Relaxed point defects in CdGa4As4Se (R3m)

Each is one defect in a periodic cell, named by the atoms that it adds and removes. Nearby atoms may have rearranged, and its site needn't be the most stable one. Unless it was free, the lattice is the bulk crystal's, which may come from another functional.

Zn in place of one Ga atom (As28Cd7Ga27Se7Zn, charge -1), relaxed in r2SCAN:
70
Lattice="-8.0845 -7.0014 0 2.0211 -10.5021 0 0 -2.3338 16.8173" pbc="T T T"
Cd -4.048 -14.004 0.016
Cd -6.067 -10.487 0.02
Cd -2.033 -10.512 0.02
Cd 2.018 -10.499 0.018
Cd -4.033 -7.007 0.016
Cd 0.003 -7.007 0.013
Cd -2.021 -3.498 0.008
As -6.075 -17.499 2.606
As -4.051 -13.998 2.605
As -6.073 -10.492 2.608
As -2.033 -10.498 2.607
As -4.053 -6.994 2.603
As -0.007 -7.001 2.602
As -2.027 -3.493 2.596
Ga -6.058 -15.175 3.412
Ga -4.043 -11.672 3.407
Ga 0.001 -11.671 3.412
Ga -6.062 -8.167 3.415
Ga -2.021 -8.169 3.402
Ga -4.034 -4.666 3.401
Ga 0.003 -4.673 3.399
As -6.069 -15.171 5.874
As -4.051 -11.665 5.872
As -0.002 -11.656 5.874
As -6.076 -8.163 5.876
As -2.03 -8.162 5.863
As -4.045 -4.658 5.864
As -0.003 -4.667 5.86
Ga -4.024 -16.333 6.689
Ga -6.06 -12.845 6.673
Ga -2.01 -12.834 6.669
Ga -4.042 -9.333 6.67
Ga -0.006 -9.328 6.695
Ga -2.014 -5.835 6.666
Ga 0.001 -2.348 6.688
As -4.053 -16.338 9.134
As -6.058 -12.847 9.138
As -2.015 -12.824 9.133
As -4.065 -9.335 9.135
As 0.011 -9.343 9.142
As -2.024 -5.834 9.132
As -0.004 -2.321 9.133
Zn -6.05 -17.513 9.919
Ga -4.012 -14.029 9.907
Ga -6.088 -10.513 9.911
Ga -2.009 -10.481 9.905
Ga -4.051 -6.99 9.905
Ga 0.003 -7.026 9.905
Ga -1.99 -3.501 9.903
As -6.063 -17.505 12.373
As -4.05 -14.007 12.389
As -6.066 -10.496 12.393
As -2.013 -10.504 12.387
As -4.05 -7.006 12.388
As 0.008 -7.007 12.387
As -2.024 -3.494 12.386
Ga -4.03 -11.676 13.15
Ga -6.052 -15.21 13.174
Ga -2.012 -15.177 13.154
Ga 0.039 -11.662 13.171
Ga -6.08 -8.16 13.172
Ga -2.011 -8.174 13.155
Ga 0.008 -4.675 13.153
Se -6.065 -15.153 15.613
Se -2.027 -15.172 15.593
Se -4.044 -11.668 15.59
Se -0.015 -11.676 15.611
Se -6.058 -8.172 15.611
Se -2.019 -8.165 15.595
Se -0.003 -4.66 15.592
